Relaxed point defects in TiC2O6 (P21/c)

Each is one defect in a periodic cell, named by the atoms that it adds and removes. Nearby atoms may have rearranged, and its site needn't be the most stable one. Unless it was free, the lattice is the bulk crystal's, which may come from another functional.

One O vacancy (C16O47Ti8, charge +2), loosely relaxed in r2SCAN:
71
Lattice="-7.5728 0 5.9947 1.8407 8.0432 5.4116 -1.8407 8.0432 -5.4116" pbc="T T T"
O -2.138 5.407 -1.616
C -0.875 5.552 -1.566
O -2.757 10.755 -1.34
O -5.051 6.735 -0.964
C -2.338 9.587 -0.973
O -1.094 9.375 -0.924
O -3.205 8.684 -0.694
O -5.86 9.402 -0.654
Ti -4.693 8.106 0.344
O -1.463 15.418 0.899
O -1.457 7.386 1.059
C -2.355 6.517 1.323
O -3.595 6.78 1.298
O 0.433 9.334 1.333
C -2.324 14.514 1.26
O -0.101 3.381 1.358
O -6.198 7.546 1.417
C -7.045 6.617 1.619
O -8.312 6.863 1.579
O -1.887 13.358 1.597
O -2.001 5.316 1.652
O -4.336 9.437 1.653
O 0.049 11.476 1.773
C -3.88 2.525 1.888
O -6.662 5.422 1.874
C -3.783 10.561 1.915
O -2.608 2.655 1.992
O -7.332 10.599 1.952
O -2.533 10.671 2.016
O -4.666 3.52 2.054
O -4.564 11.592 2.061
Ti -1.369 12.058 2.897
Ti -1.683 4.042 2.996
Ti -6.203 4.036 3.119
Ti -5.903 12.191 3.22
O -0.314 5.332 3.679
C 0.942 5.362 3.651
O -7.738 12.397 3.992
O -2.879 12.615 4.033
O -3.023 4.555 4.12
O -5.075 5.434 4.07
C -3.838 5.594 4.2
O -0.898 10.755 4.22
O -4.944 13.438 4.215
C -3.641 13.607 4.232
O -7.655 4.552 4.256
O -5.721 10.682 4.307
O -5.743 2.706 4.419
O -3.303 6.725 4.428
C -0.504 9.567 4.494
O 0.764 9.344 4.57
C -5.269 1.555 4.725
O -7.951 6.711 4.662
O -1.357 8.631 4.672
C -5.244 9.534 4.681
O -3.988 9.396 4.764
O -6.065 8.588 4.931
O -6.104 0.609 5.021
Ti -2.869 8.073 5.74
Ti -7.547 8.003 6.002
O -1.724 6.718 6.679
O -4.356 7.49 6.807
O -6.41 6.618 6.911
C -5.15 6.499 6.984
O -2.511 9.408 7.033
O -4.641 5.339 7.261
C -6.58 2.981 7.373
C -6.693 10.512 7.563
O -5.436 10.724 7.58
O -6.028 6.514 9.868
Ti -5.778 7.785 11.139

One Ti vacancy (C16O48Ti7, charge -4), loosely relaxed in r2SCAN:
71
Lattice="-7.5728 0 5.9947 1.8407 8.0432 5.4116 -1.8407 8.0432 -5.4116" pbc="T T T"
O -3.536 7.5 -3.605
O -1.278 9.258 -3.588
O -2.133 5.386 -1.665
C -0.892 5.623 -1.668
O -0.482 6.809 -1.362
O -2.884 10.712 -1.259
O -5.113 6.763 -1.029
C -2.408 9.575 -0.892
O -1.138 9.465 -0.751
O -3.188 8.605 -0.642
O -5.769 9.469 -0.539
Ti 0.001 8.036 0.01
Ti -4.83 8.09 0.349
O -1.47 7.416 1.097
C -2.33 6.461 1.242
O -3.575 6.672 1.229
O -6.268 7.412 1.295
O -1.876 5.267 1.417
C -7.084 6.375 1.526
C -2.378 14.591 1.522
O -8.286 6.469 1.622
O -1.962 13.322 1.612
O -6.415 5.242 1.66
C -3.813 2.438 1.831
O 0.057 3.398 1.752
O -4.36 9.327 1.763
O -2.565 2.603 1.915
O 0.021 11.365 1.911
O -4.628 3.429 1.958
C -3.859 10.498 1.97
O -2.586 10.619 2.003
O -4.626 11.502 2.138
O -7.228 10.782 2.249
C -8.494 10.408 2.341
Ti -1.355 3.997 2.792
Ti -1.493 12.052 2.897
Ti -6.077 4.026 3.09
Ti -6.222 12.078 3.197
O -0.349 5.3 3.729
C 0.918 5.669 3.658
O -2.949 4.575 3.85
O -4.986 5.463 3.981
C -3.713 5.581 4.016
O -2.945 12.651 4.025
O -7.591 4.717 4.078
O -5.012 13.471 4.077
O -5.887 0.541 4.205
O -3.21 6.751 4.223
O -7.637 12.675 4.229
C -3.764 13.639 4.158
O -1.161 10.84 4.328
O -5.604 2.762 4.375
O 0.715 9.62 4.396
C -5.195 1.491 4.474
C -0.489 9.709 4.472
O -5.703 10.803 4.568
O -1.303 8.669 4.698
O -4.003 9.401 4.757
C -5.248 9.61 4.751
O -6.105 8.656 4.909
Ti -2.743 7.989 5.638
O -1.801 6.61 6.525
O -4.382 7.472 6.631
O -6.431 6.613 6.764
C -5.16 6.501 6.886
O -2.468 9.315 7.019
O -4.681 5.363 7.244
O -7.09 9.266 7.374
C -6.679 10.455 7.665
O -5.438 10.692 7.658
O -6.293 6.819 9.621

One Ti vacancy (C16O48Ti7, charge -3, atomic moments summing to 0.9 μB), loosely relaxed in r2SCAN:
71
Lattice="-7.5728 0 5.9947 1.8407 8.0432 5.4116 -1.8407 8.0432 -5.4116" pbc="T T T"
O -1.285 9.255 -3.642
O -2.133 5.389 -1.662
C -0.89 5.621 -1.66
O -0.472 6.802 -1.36
O -2.886 10.715 -1.255
O -5.111 6.76 -1.021
C -2.405 9.578 -0.897
O -1.138 9.461 -0.768
O -3.191 8.606 -0.652
O -5.773 9.467 -0.548
Ti 0 8.037 0.009
Ti -4.801 8.082 0.345
O -1.472 7.416 1.092
C -2.331 6.466 1.247
O -3.578 6.677 1.234
O -6.264 7.43 1.312
O -1.882 5.271 1.433
C -7.06 6.402 1.542
C -2.376 14.589 1.5
O -8.275 6.491 1.645
O -1.932 13.34 1.594
O -6.428 5.255 1.672
O -4.346 9.334 1.742
C -3.817 2.442 1.835
O 0.05 3.388 1.754
O -1.69 15.558 1.763
O -2.566 2.601 1.913
O 0.025 11.375 1.903
O -4.632 3.429 1.983
C -3.852 10.505 1.957
O -2.581 10.636 1.995
O -4.629 11.504 2.125
C -8.498 10.418 2.324
O -7.237 10.773 2.259
Ti -1.378 3.993 2.796
Ti -1.483 12.059 2.888
Ti -6.089 4.021 3.1
Ti -6.197 12.079 3.192
O -0.34 5.302 3.72
C 0.923 5.656 3.674
O -2.946 4.572 3.864
O -4.991 5.447 3.992
C -3.72 5.573 4.031
O -2.943 12.653 4.001
O -7.597 4.706 4.088
O -5.012 13.473 4.078
O -5.887 0.526 4.243
O -3.223 6.743 4.246
O -7.629 12.682 4.226
C -3.761 13.637 4.153
O -1.148 10.829 4.316
O -5.634 2.745 4.394
O 0.704 9.6 4.369
C -5.195 1.494 4.494
C -0.511 9.685 4.457
O -5.699 10.799 4.553
O -1.308 8.656 4.681
C -5.248 9.606 4.746
O -4 9.396 4.752
O -6.105 8.656 4.913
Ti -2.771 7.998 5.642
O -1.796 6.614 6.535
O -4.38 7.469 6.642
O -6.432 6.616 6.78
C -5.163 6.498 6.893
O -2.47 9.32 7.012
O -4.681 5.359 7.242
O -7.1 9.273 7.37
C -6.681 10.458 7.657
O -5.438 10.691 7.653
O -6.285 6.818 9.674

One C vacancy (C15O48Ti8, charge -4), loosely relaxed in r2SCAN:
71
Lattice="-7.5728 0 5.9947 1.8407 8.0432 5.4116 -1.8407 8.0432 -5.4116" pbc="T T T"
O -1.414 9.211 -4.035
O -2.153 5.423 -1.647
C -0.885 5.626 -1.632
O -5.344 6.752 -1.179
O -3.331 8.452 -1.095
O -0.761 9.561 -0.997
O -3.011 11.257 -0.812
O -5.84 9.516 -0.615
Ti -0.162 8.277 -0.167
Ti -4.448 8.059 0.037
O -1.487 15.356 0.895
O -3.58 6.568 1.014
O -1.55 7.464 0.955
C -2.291 6.419 1.135
C -2.337 14.441 1.173
O -1.807 5.297 1.439
O -8.307 6.595 1.408
O -6.221 7.418 1.401
C -7.015 6.48 1.52
O 0.428 9.297 1.47
O -4.175 9.304 1.578
O -1.91 13.293 1.564
O -6.612 5.248 1.763
C -3.763 10.449 1.9
O 0.042 11.443 1.916
C -3.815 2.41 2.044
O 0.029 3.26 1.976
O -4.61 11.428 2.026
O -2.524 10.649 2.149
O -2.586 2.585 2.183
O -4.68 3.361 2.17
O -7.301 10.609 2.198
C -8.564 10.397 2.272
Ti -6.145 11.977 3.041
Ti -1.45 12.058 2.966
Ti -1.403 3.97 3.153
Ti -6.179 4.057 3.152
O -0.229 5.583 3.684
C 1.023 5.672 3.678
O -3.044 4.845 3.846
O -5.144 5.548 3.976
C -3.882 5.75 4.038
O -7.629 12.693 4.048
O -2.948 12.653 4.008
O -5.083 13.305 4.014
C -3.839 13.596 4.082
O -7.663 4.606 4.231
O -3.471 6.949 4.344
O -5.735 10.693 4.4
O -0.993 10.823 4.369
O -7.981 6.784 4.498
O -5.749 2.819 4.588
O 0.71 9.433 4.567
C -0.547 9.62 4.55
O -1.379 8.663 4.7
C -5.237 1.646 4.788
C -5.194 9.582 4.78
O -6.068 0.66 4.946
O -3.91 9.574 4.924
O -5.87 8.548 5.02
Ti -2.929 8.069 5.766
Ti -7.505 16.046 5.969
O -1.747 6.596 6.494
C -5.163 6.411 6.932
O -6.379 6.589 6.859
O -4.29 7.397 6.887
O -4.636 5.219 7.071
O -2.425 9.275 7.152
C -6.715 10.461 7.697
O -5.449 10.679 7.721
O -5.982 6.815 9.899

One C vacancy (C15O48Ti8, charge -3, atomic moments summing to 0.9 μB), loosely relaxed in r2SCAN:
71
Lattice="-7.5728 0 5.9947 1.8407 8.0432 5.4116 -1.8407 8.0432 -5.4116" pbc="T T T"
O -2.148 5.407 -1.675
C -0.878 5.552 -1.606
O -5.136 6.796 -1.28
O -1.029 9.318 -0.98
O -3.104 8.552 -0.838
O -2.988 11.284 -0.743
O -5.802 9.481 -0.642
Ti -0.18 8.119 -0.009
Ti -4.421 8.083 0.067
Ti -9.337 8.024 0.565
O -1.486 15.381 0.918
O -3.565 6.577 1.04
O -1.482 7.345 1.099
C -2.345 14.46 1.146
C -2.307 6.324 1.174
O -6.178 7.363 1.264
O -1.878 5.174 1.394
C -6.994 6.447 1.449
O -8.283 6.606 1.394
O 0.37 9.29 1.475
O -1.929 13.305 1.539
O -4.245 9.292 1.628
O -6.611 5.219 1.718
O 0.033 11.453 1.843
C -3.792 10.436 1.932
C -3.801 2.388 2.04
O 0.046 3.248 2.046
O -8.93 9.233 1.954
O -4.662 3.353 2.117
O -2.546 10.615 2.137
O -4.624 11.422 2.082
O -2.582 2.534 2.269
C -8.527 10.412 2.317
O -7.263 10.635 2.288
Ti -1.462 12.057 2.911
Ti -6.163 4.026 3.106
Ti -6.127 12.063 3.076
Ti -1.403 3.94 3.207
O -0.249 5.593 3.638
C 1 5.716 3.673
O -3.045 4.841 3.847
O -5.155 5.531 3.934
O -5.017 13.475 3.938
C -3.895 5.744 4.011
O -2.945 12.654 3.978
C -3.757 13.666 4.016
O -7.611 12.76 4.078
O -7.672 4.542 4.185
O -3.499 6.954 4.294
O -0.981 10.839 4.318
O -5.697 2.793 4.529
C -0.542 9.641 4.525
O -5.741 10.852 4.524
O -1.391 8.687 4.645
O 0.71 9.453 4.594
O -7.947 6.684 4.657
C -5.203 1.618 4.756
C -5.279 9.684 4.83
O -6.046 0.65 4.931
O -4.005 9.552 4.922
O -6.067 8.713 5.03
Ti -2.918 8.08 5.7
O -1.754 6.604 6.424
O -4.317 7.431 6.817
C -5.168 6.448 6.913
O -6.396 6.623 6.872
O -4.659 5.256 7.069
O -2.412 9.266 7.102
C -6.734 10.46 7.668
O -5.468 10.639 7.69
O -6.04 6.872 9.9

One interstitial O atom (C16O49Ti8, charge -2), loosely relaxed in r2SCAN:
73
Lattice="-7.5728 0 5.9947 1.8407 8.0432 5.4116 -1.8407 8.0432 -5.4116" pbc="T T T"
O -0.747 7.007 -1.778
C -0.871 13.473 -1.448
O -2.05 5.196 -1.326
C -0.747 5.702 -1.349
O -2.868 10.665 -1.252
C -2.382 9.487 -1.016
O -5.23 6.688 -0.948
O -3.238 8.517 -0.901
O -1.147 9.328 -0.9
O -5.888 9.405 -0.791
O -0.175 5.76 -0.112
Ti -0.083 7.692 -0.09
Ti -4.727 8.114 0.232
O -1.437 15.59 1.079
O -1.606 7.567 1.162
O 0.352 9.421 1.163
O -3.681 6.773 1.273
C -2.424 6.622 1.433
O -8.222 6.712 1.421
O -6.227 7.692 1.392
O -4.245 9.506 1.415
C -2.241 14.63 1.394
C -6.958 6.631 1.485
O -6.374 5.494 1.613
C -3.8 2.582 1.749
O -9.018 9.477 1.737
O 0.017 3.512 1.834
C -3.78 10.642 1.839
O -1.75 13.514 1.771
O -2.538 2.732 1.892
O -4.617 3.537 1.901
O -2.006 5.5 1.908
O 0.028 11.479 1.923
O -2.553 10.818 1.972
O -7.314 10.833 2.088
O -4.653 11.568 2.093
Ti -6.241 4.095 2.944
Ti -1.479 4.015 2.957
Ti -1.279 12.149 3.067
Ti -6.136 12.011 3.203
O -7.563 4.843 3.85
O -5.002 5.32 4.022
O -0.292 5.276 3.975
O -2.968 4.398 4.133
O -2.914 12.589 4.099
O -5.812 2.653 4.231
C -3.764 5.415 4.221
O -1.105 10.605 4.244
O -5.028 13.271 4.24
O 0.679 9.294 4.33
O -5.816 10.488 4.32
O -7.646 12.486 4.347
C -3.77 13.513 4.262
C -0.59 9.444 4.363
C -5.312 1.527 4.548
O -3.251 6.556 4.532
O -1.365 8.428 4.527
O -4.028 9.241 4.677
C -5.305 9.346 4.655
O -6.106 0.532 4.791
O -6.058 8.359 4.926
Ti -2.843 8.002 5.702
O -1.66 6.748 6.752
O -2.388 9.448 6.842
O -4.234 7.52 6.888
C -5.123 6.647 7.245
O -6.324 6.968 7.38
O -5.493 10.821 7.377
C -6.731 2.589 7.5
O -4.71 5.443 7.467
C -6.756 10.53 7.472
O -6.114 6.599 10.169
Ti -5.714 8.046 11.344

One interstitial O atom (C16O49Ti8, charge -1, atomic moments summing to 0.9 μB), loosely relaxed in r2SCAN:
73
Lattice="-7.5728 0 5.9947 1.8407 8.0432 5.4116 -1.8407 8.0432 -5.4116" pbc="T T T"
C -0.881 13.503 -1.465
O -2.08 5.322 -1.39
C -0.76 5.654 -1.39
O -2.864 10.648 -1.232
C -2.388 9.468 -1.002
O -5.215 6.693 -0.934
O -3.226 8.494 -0.877
O -1.142 9.308 -0.907
O -5.873 9.403 -0.763
O -0.315 5.673 -0.074
Ti -0.065 7.774 -0.048
Ti -4.741 8.111 0.26
O -1.448 15.596 1.078
O -1.583 7.545 1.156
O 0.343 9.397 1.177
O -3.668 6.774 1.295
C -2.416 6.604 1.438
O -8.243 6.701 1.412
O -6.235 7.659 1.404
O -4.245 9.497 1.446
C -2.252 14.633 1.367
C -6.979 6.609 1.496
O -6.415 5.464 1.647
O -1.754 13.51 1.74
C -3.803 2.571 1.76
O -9.006 9.462 1.76
O -2.545 2.731 1.907
O -4.629 3.528 1.906
O 0.017 3.497 1.852
O -1.986 5.483 1.89
C -3.791 10.638 1.851
O 0.018 11.464 1.899
O -2.552 10.815 1.967
O -7.31 10.831 2.108
O -4.649 11.568 2.102
Ti -1.479 3.997 2.978
Ti -6.211 4.063 2.958
Ti -1.336 12.123 3.001
Ti -6.137 12.018 3.211
O -7.581 4.754 3.909
O -5.012 5.325 4.029
O -0.299 5.277 3.972
O -2.972 4.414 4.129
O -2.903 12.606 4.07
O -5.786 2.653 4.236
C -3.77 5.426 4.217
O -8.117 6.965 4.225
O -1.073 10.672 4.249
O -5.016 13.288 4.227
O -5.815 10.528 4.346
O -7.64 12.528 4.328
C -3.763 13.528 4.251
O 0.691 9.339 4.355
C -0.572 9.497 4.374
O -3.265 6.575 4.52
O -1.365 8.493 4.522
C -5.294 1.522 4.563
O -4.031 9.264 4.678
C -5.304 9.385 4.669
O -6.099 0.538 4.801
O -6.067 8.402 4.946
Ti -2.839 8.02 5.68
O -1.67 6.735 6.711
O -4.247 7.536 6.88
O -2.387 9.439 6.855
C -5.108 6.628 7.181
O -6.341 6.903 7.246
O -4.695 5.437 7.427
O -5.497 10.787 7.404
C -6.725 2.577 7.518
C -6.755 10.515 7.477
O -6.146 6.642 10.131
Ti -5.712 8.053 11.344

One interstitial Ti atom (C16O48Ti9, charge +4), loosely relaxed in r2SCAN:
73
Lattice="-7.5728 0 5.9947 1.8407 8.0432 5.4116 -1.8407 8.0432 -5.4116" pbc="T T T"
O -1.485 9.359 -4.082
C -0.908 5.531 -1.47
O -2.19 5.21 -1.36
O -2.885 10.662 -1.261
O -0.552 6.703 -1.197
O -5.152 6.775 -1.135
C -2.378 9.484 -0.959
O -3.186 8.512 -0.835
O -1.131 9.391 -0.81
O -5.801 9.454 -0.599
Ti -4.759 8.08 0.209
Ti -3.212 4.349 0.277
O -3.526 6.376 0.926
O -1.484 15.511 1.003
C -2.253 6.471 1.192
O -1.739 5.226 1.276
O -6.183 7.416 1.266
O -1.57 7.49 1.277
C -2.333 14.631 1.309
C -7.069 6.504 1.44
O -8.31 6.731 1.4
O 0.426 9.303 1.434
O -2.62 2.837 1.561
O -4.649 3.581 1.594
O -4.175 9.215 1.622
C -3.89 2.5 1.74
O -6.664 5.298 1.67
O -1.899 13.443 1.689
O 0.089 3.449 1.839
C -3.823 10.405 1.928
O 0.067 11.438 1.866
O -2.559 10.643 2.08
O -4.664 11.345 2.062
C -8.532 10.489 2.196
O -7.275 10.628 2.246
Ti -1.454 12.018 2.714
Ti -1.262 4.019 3.007
Ti -6.214 4.105 3.039
Ti -6.148 12.002 3.109
O -2.916 4.695 3.694
O -5.009 5.446 3.81
O -0.25 5.392 3.804
C 1.033 5.616 3.805
O -4.916 13.353 3.933
C -3.766 5.606 4.001
O -7.657 4.635 4.145
O -5.543 2.803 4.221
O -7.567 12.694 4.219
C -3.726 13.623 4.164
O -2.821 12.63 4.302
O -1.11 10.889 4.435
O -3.343 6.724 4.487
O 0.63 9.502 4.491
O -5.747 10.742 4.496
C -0.611 9.623 4.588
C -5.21 1.644 4.662
O -1.443 8.709 4.789
C -5.268 9.61 4.826
O -6.102 0.771 4.921
O -4.015 9.439 4.95
O -6.094 8.622 5.028
Ti -2.973 7.989 5.801
Ti -7.564 0.067 5.933
Ti -7.513 8.049 6.072
O -1.742 6.751 6.704
O -6.478 6.616 6.933
O -4.401 7.434 6.89
C -5.218 6.438 7.007
O -4.746 5.263 7.196
O -2.473 9.392 7.278
C -6.663 10.468 7.633
O -5.423 10.684 7.611
O -6.138 6.81 9.987

One interstitial Ti atom (C16O48Ti9, charge +3, atomic moments summing to 0.9 μB), loosely relaxed in r2SCAN:
73
Lattice="-7.5728 0 5.9947 1.8407 8.0432 5.4116 -1.8407 8.0432 -5.4116" pbc="T T T"
O -1.495 9.348 -4.079
C -0.894 5.543 -1.476
O -2.155 5.202 -1.355
O -2.895 10.672 -1.292
O -0.549 6.724 -1.201
O -5.166 6.766 -1.104
C -2.387 9.505 -0.972
O -3.195 8.531 -0.829
O -1.138 9.409 -0.824
O -5.808 9.449 -0.579
Ti -4.754 8.064 0.228
Ti -3.265 4.398 0.299
O -3.505 6.429 0.973
O -1.481 15.501 1.004
C -2.222 6.501 1.225
O -1.694 5.291 1.323
O -6.178 7.423 1.301
O -1.548 7.543 1.262
C -2.313 14.598 1.314
C -7.059 6.498 1.441
O -8.3 6.722 1.4
O 0.424 9.302 1.444
O -2.615 2.829 1.631
O -6.644 5.289 1.641
O -4.192 9.223 1.63
O -4.675 3.541 1.653
O -1.856 13.428 1.681
C -3.872 2.492 1.776
O 0.091 3.448 1.809
C -3.817 10.419 1.901
O 0.07 11.427 1.916
O -2.557 10.653 2.009
O -4.665 11.358 2.039
C -8.538 10.481 2.185
O -7.278 10.61 2.24
Ti -1.465 12.014 2.77
Ti -1.293 4.022 2.953
Ti -6.191 4.095 3.023
Ti -6.155 12 3.092
O -2.912 4.695 3.722
O -0.26 5.386 3.787
O -5.002 5.461 3.806
C 1.018 5.601 3.793
O -4.96 13.396 3.882
C -3.761 5.615 4.013
O -7.621 4.672 4.124
C -3.756 13.623 4.112
O -5.549 2.801 4.243
O -2.865 12.635 4.182
O -7.581 12.679 4.196
O -1.176 10.825 4.422
O -3.335 6.728 4.501
O 0.616 9.491 4.497
O -5.712 10.755 4.477
C -0.635 9.608 4.58
C -5.214 1.639 4.678
O -1.432 8.65 4.791
C -5.254 9.616 4.831
O -6.11 0.764 4.926
O -6.093 8.646 5.034
O -4.004 9.434 4.968
Ti -2.94 7.991 5.829
Ti -7.529 8.059 6.073
O -1.726 6.714 6.717
O -6.476 6.63 6.921
O -4.388 7.418 6.903
C -5.219 6.434 6.994
O -4.769 5.244 7.161
O -2.445 9.361 7.265
O -5.425 10.675 7.622
C -6.669 10.468 7.658
O -6.138 6.791 9.99
Ti -5.742 8.099 11.341

One interstitial C atom (C17O48Ti8, charge +4), loosely relaxed in r2SCAN:
73
Lattice="-7.5728 0 5.9947 1.8407 8.0432 5.4116 -1.8407 8.0432 -5.4116" pbc="T T T"
O -1.552 9.3 -3.903
O -2.207 5.436 -1.782
C -0.955 5.656 -1.775
O -0.544 6.853 -1.534
O -2.842 10.713 -1.229
O -5.095 6.646 -0.975
O -1.128 9.376 -1.014
C -2.398 9.504 -1.029
O -3.217 8.56 -0.88
O -5.873 9.372 -0.837
Ti -0.068 8.032 -0.112
Ti -4.801 8.11 0.212
O -1.491 15.31 0.804
O -1.663 7.838 1.049
C -0.402 5.391 1.24
C -2.394 14.475 1.189
O -3.621 6.776 1.298
C -2.389 6.852 1.265
O -6.241 7.564 1.342
O -8.279 6.669 1.426
O -1.748 5.629 1.518
C -7.005 6.538 1.504
O -4.382 9.459 1.462
O -0.129 4.221 1.605
O -2.065 13.307 1.571
C -3.747 2.619 1.749
O -6.495 5.395 1.744
O -0.001 11.406 1.702
O -2.498 2.923 1.867
C -3.845 10.512 1.944
O -4.666 3.444 2.015
O -2.6 10.658 1.997
C -8.166 9.96 2.164
O -7.197 10.599 2.203
O -4.656 11.44 2.381
Ti -1.402 12.037 2.824
Ti -6.193 4.041 3.069
Ti -1.555 4.009 3.098
Ti -5.968 11.953 3.573
C 0.952 5.426 3.819
O -0.306 5.368 3.932
O -7.685 4.702 4.047
O -3.007 4.669 3.977
O -5.101 5.424 4.06
O -2.857 12.521 4.091
C -3.876 5.636 4.164
O -0.866 10.762 4.162
O -7.72 12.445 4.237
O -1.247 8.579 4.289
C -0.401 9.597 4.317
C -3.636 13.485 4.296
O -5.76 2.713 4.391
O -4.942 13.274 4.363
O -3.405 6.781 4.485
O 0.828 9.381 4.49
C -5.29 1.554 4.63
O -5.851 10.518 4.681
C -5.223 9.374 4.833
O -3.965 9.388 4.802
O -6.091 0.596 4.967
O -5.935 8.337 4.992
Ti -2.58 8.172 5.469
O -1.791 6.764 6.579
O -2.161 9.472 6.74
O -7.212 6.265 6.789
O -4.313 7.654 7.177
O -7.08 9.293 7.198
C -4.461 6.509 7.299
O -4.603 5.352 7.375
C -6.692 10.488 7.499
O -5.449 10.726 7.572
O -6.041 6.604 9.812
Ti -5.745 7.813 11.17

O in place of one Ti atom (C16O49Ti7, charge -2), loosely relaxed in r2SCAN:
72
Lattice="-7.5728 0 5.9947 1.8407 8.0432 5.4116 -1.8407 8.0432 -5.4116" pbc="T T T"
O -1.328 9.44 -3.881
O -3.531 7.57 -3.321
O -2.164 5.308 -1.559
C -0.919 5.504 -1.512
C -0.799 13.441 -1.456
O -2.835 10.733 -1.311
O -0.468 6.664 -1.183
C -2.375 9.582 -0.981
O -5.08 6.592 -0.908
O -1.126 9.388 -0.919
O -5.794 9.323 -0.832
O -3.208 8.643 -0.689
Ti -4.795 8.113 0.197
O -6.622 7.59 1.019
O -1.514 7.609 1.157
O -3.621 6.855 1.316
C -7.089 6.495 1.404
C -2.369 6.681 1.394
O -4.489 9.446 1.577
C -3.847 2.636 1.749
O 0.011 3.577 1.74
O -1.911 5.516 1.728
O -1.996 13.422 1.717
C -2.387 14.7 1.72
O -2.579 2.799 1.827
C -3.895 10.555 1.839
O -0.003 11.519 1.759
O -6.421 5.577 1.948
O -2.631 10.637 1.882
O -4.64 3.626 2.003
O -7.285 10.989 2.087
O -4.624 11.603 2.057
C -8.546 10.592 2.175
Ti -1.429 4.045 2.81
Ti -1.497 12.033 2.867
Ti -6.136 12.04 3.128
Ti -6.1 4.023 3.219
O -0.194 5.471 3.888
O -2.903 4.485 4.039
O 0.739 9.386 4.089
O -1.07 10.706 4.138
O -2.94 12.488 4.076
C -5.224 1.341 4.21
O -7.638 4.573 4.224
O -4.964 5.321 4.223
C -3.693 5.482 4.202
O -5.682 2.604 4.277
O -3.198 6.655 4.343
C -0.447 9.548 4.277
O -5.754 10.615 4.342
O -4.998 13.297 4.291
C -3.744 13.465 4.284
O -7.667 12.413 4.385
O -1.279 8.565 4.622
O -4.016 9.279 4.598
C -5.264 9.449 4.597
O -6.104 8.49 4.823
Ti -2.73 8.014 5.634
Ti -7.548 8.046 6.02
O -7.478 15.107 5.969
O -4.384 7.561 6.624
O -1.798 6.786 6.703
O -6.559 14.179 6.723
O -2.49 9.551 6.835
O -6.43 6.789 7.045
C -5.149 6.658 7.06
O -7.048 9.457 7.17
O -4.665 5.559 7.528
C -6.676 10.644 7.493
O -5.44 10.928 7.491
O -4.052 8.462 9.244
O -5.763 6.582 10.071

O in place of one Ti atom (C16O49Ti7, charge -1, atomic moments summing to 0.9 μB), loosely relaxed in r2SCAN:
72
Lattice="-7.5728 0 5.9947 1.8407 8.0432 5.4116 -1.8407 8.0432 -5.4116" pbc="T T T"
O -1.408 9.489 -3.916
O -3.499 7.503 -3.469
O -2.173 5.29 -1.547
C -0.919 5.494 -1.498
C -0.799 13.443 -1.447
O -2.81 10.738 -1.338
O -0.49 6.665 -1.193
C -2.364 9.583 -1.009
O -5.059 6.603 -0.936
O -5.799 9.324 -0.858
O -1.113 9.39 -0.938
O -3.201 8.642 -0.739
Ti -0.003 8.055 0.02
Ti -4.793 8.136 0.178
O -6.598 7.595 1.016
O -1.515 7.617 1.15
O -3.63 6.898 1.328
C -7.065 6.504 1.414
C -2.384 6.7 1.399
O -4.473 9.49 1.542
O -1.951 13.403 1.618
C -2.434 14.581 1.635
C -3.844 2.667 1.746
O 0.018 3.644 1.731
O -1.939 5.536 1.746
O -2.576 2.802 1.827
C -3.897 10.6 1.827
O 0.001 11.492 1.814
O -2.628 10.689 1.888
O -4.63 3.65 2.013
O -6.417 5.602 1.997
O -4.634 11.637 2.05
O -7.296 10.969 2.119
C -8.577 10.626 2.168
Ti -1.422 4.07 2.82
Ti -1.456 11.936 2.972
Ti -6.152 12.044 3.138
Ti -6.099 4.035 3.235
O -0.196 5.48 3.9
O -2.925 12.503 4.039
O -2.9 4.476 4.071
O 0.757 9.314 4.13
C -5.238 1.339 4.195
O -1.05 10.631 4.181
O -5.701 2.601 4.278
O -7.64 4.561 4.263
O -4.957 5.327 4.254
C -3.688 5.466 4.251
C -0.423 9.44 4.318
O -5.746 10.61 4.342
O -4.983 13.3 4.299
C -3.735 13.483 4.273
O -3.172 6.633 4.434
O -7.67 12.408 4.401
O -1.267 8.477 4.65
O -4.018 9.264 4.552
C -5.287 9.439 4.572
O -6.099 8.473 4.803
Ti -2.841 8.101 5.611
O -7.444 15.119 5.962
O -4.381 7.558 6.646
O -6.537 14.187 6.718
O -1.812 6.805 6.793
O -2.5 9.583 6.805
O -6.438 6.794 7.029
C -5.166 6.655 7.069
O -7.03 9.46 7.149
O -4.679 5.565 7.541
C -6.662 10.64 7.498
O -5.434 10.945 7.488
O -4.065 8.454 9.224
O -5.76 6.585 10.061
